Relaxed structures: amorphous Zr89Hf11 oxide

A learned potential made each cell by melting and quenching, and DFT then relaxed it at 0 K.

A cell of the glass, with its volume free (Hf4O68Zr30), relaxed in r2SCAN+rVV10:
102
Lattice="10.8027 0 0 0 10.8027 0 0 0 10.8027" pbc="T T T"
Zr 7.47 6.119 0.049
O 4.505 0.235 0.207
O 0.164 4.725 0.174
O 3.577 3.001 0.359
Hf 1.762 6.232 0.373
O 1.32 0.689 0.608
O 7.843 8.395 0.606
Zr 2.87 9.815 0.748
Zr 6.333 10.021 0.818
O 7.559 0.818 1.144
O 2.314 7.957 1.287
O 4.686 8.886 1.321
O 9.331 2.546 1.481
O 8.67 5.559 1.468
O 6.108 6.439 1.592
O 6.729 3.825 1.676
Zr 4.744 3.57 1.944
O 1.163 3.25 1.994
O 10.186 9.656 2.019
Zr 10.156 4.38 2.236
O 3.545 5.276 2.294
O 0.982 5.819 2.26
Zr 4.289 7.19 2.335
Zr 0.459 0.395 2.507
O 5.434 1.653 2.498
Zr 7.568 2.232 2.706
Zr 8.677 8.559 2.694
O 6.88 9.518 2.756
O 2.43 10.486 2.766
O 3.245 2.906 3.316
Zr 7.142 5.503 3.257
Hf 2.061 4.554 3.514
O 8.703 6.808 3.517
O 8.563 3.92 3.633
Zr 3.953 1.058 3.791
O 10.588 1.707 3.78
O 5.67 4.027 3.893
O 5.425 6.787 4.025
O 3.011 7.662 4.04
O 0.199 4.623 4.314
O 4.608 10.015 4.327
O 7.411 1.08 4.425
O 0.313 10.061 4.607
O 8.492 9.162 4.703
Zr 6.578 9.904 4.794
Hf 2.228 9.369 4.856
O 2.382 0.65 5.145
O 3.213 5.008 5.347
O 7.434 5.457 5.36
O 4.535 1.929 5.537
Zr 9.442 4.825 5.621
Zr 0.247 1.323 5.669
Zr 4.195 7.096 5.684
Zr 5.115 3.907 5.791
O 9.531 2.805 6.035
O 9.384 6.964 6.221
O 1.066 8.215 6.21
O 5.956 8.239 6.203
Zr 9.94 8.961 6.235
O 1.586 2.752 6.438
Zr 7.955 1.505 6.479
O 3.406 8.894 6.461
O 9.56 0.24 6.577
O 6.582 10.778 6.647
O 6.686 3.132 6.746
Zr 7.458 6.837 6.941
Zr 3.09 1.38 7.025
O 5.406 5.732 6.986
O 0.167 5.001 7.221
O 1.347 0.179 7.321
Zr 2.138 4.501 7.335
O 8.136 8.79 7.535
O 2.984 6.464 7.563
O 3.938 3.3 7.685
O 8.399 5.105 7.722
Zr 5.71 9.467 8.022
Zr 1.932 8.28 8.11
O 4.502 0.389 8.173
O 8.243 1.995 8.432
O 10.607 9.124 8.368
Hf 7.11 3.742 8.641
O 6.505 7.422 8.886
O 4.106 8.405 8.865
Zr 4.647 6.432 8.974
Zr 10.202 5.274 9.11
Zr 0.615 0.257 9.247
O 2.376 1.654 9.173
O 1.861 4.414 9.314
O 0.978 6.918 9.455
Zr 8.741 8.93 9.457
O 6.853 10.036 9.609
Zr 4.444 1.769 9.746
O 10.641 2.195 9.721
O 9.093 6.878 9.679
O 1.978 9.603 9.746
O 6.033 5.066 9.754
O 6.316 2.364 9.978
O 8.568 4.141 10.014
O 9.504 10.736 10.097
Zr 8.659 1.82 10.439
O 3.688 6.203 10.689
Zr 1.45 2.923 10.754

A cell of the glass, with its volume free (Hf4O68Zr30), relaxed in r2SCAN+rVV10:
102
Lattice="10.8483 0 0 0 10.8483 0 0 0 10.8483" pbc="T T T"
Hf 7.052 6.175 0.012
Zr 2.063 5.859 0.133
O 2.183 9.576 0.107
O 7.337 10.781 0.208
Zr 8.648 2.757 0.292
O 3.261 4.359 0.382
O 6.122 7.965 0.378
Hf 5.054 3.574 0.515
O 10.019 9.456 0.486
O 9.832 1.121 0.56
O 4.79 10.208 0.788
O 1.559 2.188 0.87
O 8.824 6.521 0.917
O 0.482 7.023 0.999
Zr 2.843 0.597 1.073
O 6.829 2.552 1.131
O 5.965 5.187 1.236
O 3.14 7.225 1.179
O 4.464 1.856 1.395
Zr 6.181 0.675 1.75
O 0.972 4.698 1.84
Zr 1.542 8.617 1.815
O 9.082 3.823 2.036
Zr 4.846 8.258 2.049
O 1.198 10.645 2.084
Zr 10.045 10.688 2.257
Zr 10.132 5.67 2.436
O 8.17 0.76 2.812
Zr 1.163 2.936 2.817
O 10.551 8.73 2.861
O 6.246 9.703 2.924
O 3.166 9.101 2.998
O 2.67 1.574 3.286
O 10.535 1.617 3.274
O 5.567 7.164 3.486
O 8.465 6.426 3.677
O 6.059 1.387 3.827
Zr 8.733 2.713 3.76
O 0.142 6.535 4.037
O 10.255 3.942 4.307
O 4.954 4.639 4.295
O 2.793 6.861 4.429
Zr 7.311 10.41 4.442
O 9.394 10.109 4.482
O 1.966 3.87 4.55
O 7.319 3.93 4.644
Zr 6.756 6.064 4.613
Zr 9.681 7.922 4.557
Zr 5.541 2.866 4.978
Zr 2.851 8.694 5.138
Zr 2.575 1.023 5.197
O 4.048 10.39 5.168
Zr 3.26 5.215 5.295
O 7.64 8.391 5.325
O 1.275 10.158 5.279
O 8.734 1.586 5.585
O 0.78 1.823 5.892
Zr 10.36 0.245 5.998
O 3.747 2.478 6.027
Hf 0.437 3.982 6.091
O 6.558 0.13 6.213
O 4.492 8.109 6.298
O 10.052 8.104 6.591
O 1.817 5.381 6.735
O 7.134 6.164 6.675
O 5.934 2.723 7.011
O 4.61 5.321 6.997
O 10.182 5.501 6.955
Zr 4.95 10.025 7.045
O 2.128 8.384 7.138
O 3.149 0.279 7.416
Zr 8.06 7.895 7.432
Zr 7.664 1.552 7.466
O 9.091 10.752 7.542
O 8.14 3.62 7.553
Zr 0.778 6.935 7.695
O 10.827 3.171 7.919
Zr 6.382 4.574 8.002
O 6.265 8.631 8.036
Zr 4.324 7.109 8.136
Zr 4.049 2.068 8.209
O 5.746 0.477 8.604
O 2.522 3.206 8.583
Hf 9.581 4.595 8.729
O 4.099 9.126 8.943
O 0.484 0.47 8.988
O 8.604 6.567 8.969
Zr 2.111 9.863 8.959
O 2.67 6.631 9.137
O 0.386 8.589 9.063
O 5.756 6.137 9.232
O 8.39 1.638 9.335
O 5.27 3.309 9.397
O 8.339 8.969 9.397
O 0.222 5.98 9.489
Zr 1.085 2.344 9.636
Zr 9.429 10.716 9.745
O 2.935 0.977 9.852
O 7.778 4.38 9.961
Zr 6.105 9.65 9.974
O 10.376 3.594 10.349
Zr 9.905 7.643 10.371
